Relaxed structures: Im-3m Li(110) on Pnma Ru2Si(010)

9 cells of Li(110) on 2 of Ru2Si(010), with [1-1-1] along [10-1]; the film is strained by +0.9% and +0.2% in the plane and −0.2% along its normal. The learned potential PET-MAD placed the film on the substrate, for up to three pairs of terminations. DFT then relaxed up to 6 Å on each side of the interface, with the rest of the substrate held and the rest of the film rigid, and the same atoms of each slab alone.

The interface (Li45Ru48Si24), relaxed in r2SCAN+rVV10:
117
Lattice="5.2604 7.3835 0 -5.2604 7.3835 0 0 0 35.84" pbc="T T F"
Ru 0.928 3.071 7.041
Ru -1.704 8.003 7.041
Ru 3.557 8.003 7.041
Ru 0.928 10.455 7.041
Si -1.601 3.068 7.058
Ru -2.554 5.284 7.144
Ru 2.707 5.284 7.144
Ru 0.078 5.795 7.143
Si -4.23 8.008 7.058
Si 1.03 8.008 7.058
Si -1.601 10.451 7.058
Ru 0.078 13.179 7.143
Ru -0.855 4.209 9.018
Si 1.564 4.337 9.014
Si -1.067 6.739 9.014
Si 4.193 6.739 9.014
Ru -3.488 6.87 9.021
Ru 1.772 6.87 9.021
Ru -0.855 11.592 9.018
Si 1.564 11.721 9.014
Ru -0.078 1.59 9.095
Ru -0.078 8.973 9.095
Ru -2.706 9.488 9.095
Ru 2.554 9.488 9.095
Si -1.555 2.959 11.04
Ru -2.533 5.239 11.026
Ru 2.728 5.239 11.026
Ru 0.098 5.837 11.026
Si -4.185 8.118 11.04
Si 1.075 8.118 11.04
Si -1.555 10.343 11.04
Ru 0.098 13.22 11.026
Ru 0.864 3.223 11.05
Ru -1.766 7.853 11.051
Ru 3.495 7.853 11.051
Ru 0.864 10.606 11.05
Ru -0.076 1.559 13.049
Ru -0.86 4.172 13.033
Si 1.596 4.409 13.03
Si -1.04 6.666 13.019
Si 4.218 6.657 13.023
Ru -3.489 6.902 13.036
Ru 1.77 6.898 13.028
Ru -0.864 11.549 13.039
Si 1.589 11.797 13.033
Ru -0.075 8.948 13.053
Ru -2.698 9.514 13.06
Ru 2.554 9.517 13.051
Ru 0.877 3.182 15.049
Ru -2.549 5.282 14.989
Ru 2.714 5.278 14.986
Ru 0.083 5.793 14.954
Ru -1.757 7.874 15.044
Ru 3.494 7.887 15.027
Ru 0.085 13.182 14.964
Si -1.544 3.028 15.057
Si 1.089 8.049 15.052
Si -4.17 8.057 15.067
Si -1.553 10.416 15.111
Ru 0.854 10.585 15.053
Ru -0.024 1.608 16.984
Si 1.668 4.202 17.028
Ru 1.704 6.645 17.05
Si -0.999 6.791 17.009
Si 4.214 6.836 16.988
Ru 0.028 8.959 16.977
Ru -2.597 9.436 17.043
Ru 2.648 9.501 16.999
Si 1.649 11.67 17.009
Ru -0.852 4.39 17.052
Ru -3.543 6.723 17.074
Ru -0.849 11.816 17.087
Li -2.453 5.414 19.145
Li 0.53 5.49 19.146
Li 2.518 7.92 19.139
Li 0.795 10.378 19.13
Li -1.063 2.819 19.153
Li -1.143 8.107 19.25
Li -3.917 8.495 19.185
Li -0.112 13.375 19.221
Li -2.136 11.028 19.259
Li 0.748 3.177 21.634
Li 2.528 5.656 21.644
Li -2.324 3.71 21.703
Li -3.452 6.927 21.668
Li 4.311 8.082 21.685
Li 1.152 8.643 21.694
Li -0.008 11.854 21.741
Li -0.577 6.182 21.779
Li -1.785 9.435 21.787
Li -0.021 4.569 24.114
Li -2.943 5.39 24.114
Li 1.733 7.031 24.114
Li -1.19 7.851 24.114
Li -4.112 8.671 24.114
Li 3.486 9.492 24.114
Li 0.564 10.312 24.114
Li -2.359 11.133 24.114
Li -0.605 13.594 24.114
Li 0.565 2.931 26.527
Li -2.358 3.751 26.527
Li 2.318 5.392 26.527
Li -0.604 6.212 26.527
Li -3.527 7.033 26.527
Li 4.072 7.853 26.527
Li 1.149 8.673 26.527
Li -1.773 9.494 26.527
Li -0.02 11.955 26.527
Li -0.022 4.572 28.886
Li -2.944 5.392 28.886
Li 1.732 7.033 28.886
Li -1.191 7.853 28.886
Li -4.113 8.674 28.886
Li 3.485 9.494 28.886
Li 0.563 10.314 28.886
Li -2.36 11.135 28.886
Li -0.606 13.596 28.886

The strained slab of Im-3m Li(110) alone (Li45), relaxed in r2SCAN+rVV10:
45
Lattice="5.2604 7.3835 0 -5.2604 7.3835 0 0 0 23.04" pbc="T T F"
Li -0.055 4.558 6.751
Li -2.977 5.378 6.751
Li 1.699 7.019 6.751
Li -1.224 7.84 6.751
Li -4.146 8.66 6.751
Li 3.452 9.48 6.751
Li 0.53 10.301 6.751
Li -2.393 11.121 6.751
Li -0.639 13.582 6.751
Li 0.533 2.917 9.109
Li -2.389 3.738 9.109
Li 2.286 5.378 9.109
Li -0.636 6.199 9.109
Li -3.558 7.019 9.109
Li 4.04 7.84 9.109
Li 1.117 8.66 9.109
Li -1.805 9.48 9.109
Li -0.052 11.942 9.109
Li -0.053 4.555 11.517
Li -2.975 5.376 11.517
Li 1.701 7.016 11.517
Li -1.222 7.837 11.517
Li -4.144 8.657 11.517
Li 3.454 9.477 11.517
Li 0.531 10.298 11.517
Li -2.391 11.118 11.517
Li -0.637 13.579 11.517
Li 0.532 2.917 13.93
Li -2.39 3.737 13.93
Li 2.286 5.378 13.93
Li -0.637 6.198 13.93
Li -3.559 7.018 13.93
Li 4.039 7.839 13.93
Li 1.117 8.659 13.93
Li -1.806 9.48 13.93
Li -0.052 11.941 13.93
Li -0.054 4.558 16.289
Li -2.976 5.378 16.289
Li 1.699 7.019 16.289
Li -1.223 7.839 16.289
Li -4.145 8.659 16.289
Li 3.453 9.48 16.289
Li 0.531 10.3 16.289
Li -2.392 11.12 16.289
Li -0.639 13.582 16.289
